Relaxed crystal structures

LiAlHf2N4 (Pc), relaxed in r2SCAN:
{"group": "Pc", "cell": {"a": 5.216, "b": 6.443, "c": 5.592, "beta": 90.91}, "sites": [["Hf", "2a", -0.0256, 0.1298, 0.6696], ["Hf", "2a", 0, 0.6176, 0.6667], ["Al", "2a", 0.4266, 0.1236, -0.0095], ["Li", "2a", 0.4498, 0.6215, 0.0036], ["N", "2a", 0.2677, 0.1031, 0.3064], ["N", "2a", 0.2462, 0.6455, 0.3467], ["N", "2a", 0.7807, 0.1268, -0.0046], ["N", "2a", 0.8196, 0.6231, -0.0049]]}

CaHfN2 (I41/amd), relaxed in r2SCAN:
{"group": "I4_1/amd", "origin": 1, "cell": {"a": 4.655, "c": 9.511}, "sites": [["Hf", "4a", 0, 0, 0], ["Ca", "4b", 0, 0, 0.5], ["N", "8e", 0, 0, 0.2294]]}

LiHf2N3 (Immm), relaxed in r2SCAN:
{"group": "Immm", "cell": {"a": 3.206, "b": 9.777, "c": 4.331}, "sites": [["Li", "2a", 0, 0, 0], ["Hf", "4g", 0, 0.3387, 0], ["N", "2c", 0.5, 0.5, 0], ["N", "4h", 0, 0.3111, 0.5]]}

BaHfN2 (P4/nmm), relaxed in r2SCANh:
{"group": "P4/nmm", "origin": 2, "cell": {"a": 4.126, "c": 8.397}, "sites": [["Ba", "2c", 0.25, 0.25, 0.8489], ["Hf", "2c", 0.25, 0.25, 0.4142], ["N", "2b", 0.75, 0.25, 0.5], ["N", "2c", 0.25, 0.25, 0.1791]]}

KHf2N3 (I4/mmm), relaxed in PBEsol:
{"group": "I4/mmm", "cell": {"a": 4.077, "c": 10.904}, "sites": [["K", "2a", 0, 0, 0], ["Hf", "4e", 0, 0, 0.3174], ["N", "4d", 0, 0.5, 0.25], ["N", "2b", 0, 0, 0.5]]}

NaHf2N3 (P-3m1), relaxed in PBEsol:
{"group": "P-3m1", "cell": {"a": 3.224, "c": 8.291}, "sites": [["Na", "1a", 0, 0, 0], ["Hf", "2d", "1/3", "2/3", 0.67], ["N", "2d", "1/3", "2/3", 0.2123], ["N", "1b", 0, 0, 0.5]]}

LiHf2N3 (P-3m1), relaxed in PBEsol:
{"group": "P-3m1", "cell": {"a": 3.199, "c": 7.685}, "sites": [["Li", "1a", 0, 0, 0], ["Hf", "2d", "1/3", "2/3", 0.6839], ["N", "2d", "1/3", "2/3", 0.1878], ["N", "1b", 0, 0, 0.5]]}

RbHf2N3 (P-3m1), relaxed in PBEsol:
{"group": "P-3m1", "cell": {"a": 3.253, "c": 9.267}, "sites": [["Rb", "1a", 0, 0, 0], ["Hf", "2d", "1/3", "2/3", 0.6515], ["N", "2d", "1/3", "2/3", 0.2444], ["N", "1b", 0, 0, 0.5]]}

KHf2N3 (I4/mmm), relaxed in r2SCAN:
{"group": "I4/mmm", "cell": {"a": 4.097, "c": 10.931}, "sites": [["K", "2a", 0, 0, 0], ["Hf", "4e", 0, 0, 0.3178], ["N", "4d", 0, 0.5, 0.25], ["N", "2b", 0, 0, 0.5]]}

KHf2N3 (P-3m1), relaxed in r2SCAN:
{"group": "P-3m1", "cell": {"a": 3.258, "c": 9.05}, "sites": [["K", "1a", 0, 0, 0], ["Hf", "2d", "1/3", "2/3", 0.3432], ["N", "1b", 0, 0, 0.5], ["N", "2d", "1/3", "2/3", 0.7633]]}

KHf2N3 (P63/mmc), relaxed in r2SCAN:
{"group": "P6_3/mmc", "cell": {"a": 3.257, "c": 18.096}, "sites": [["K", "2b", 0, 0, 0.25], ["Hf", "4f", "1/3", "2/3", 0.0784], ["N", "2a", 0, 0, 0], ["N", "4f", "1/3", "2/3", 0.6317]]}
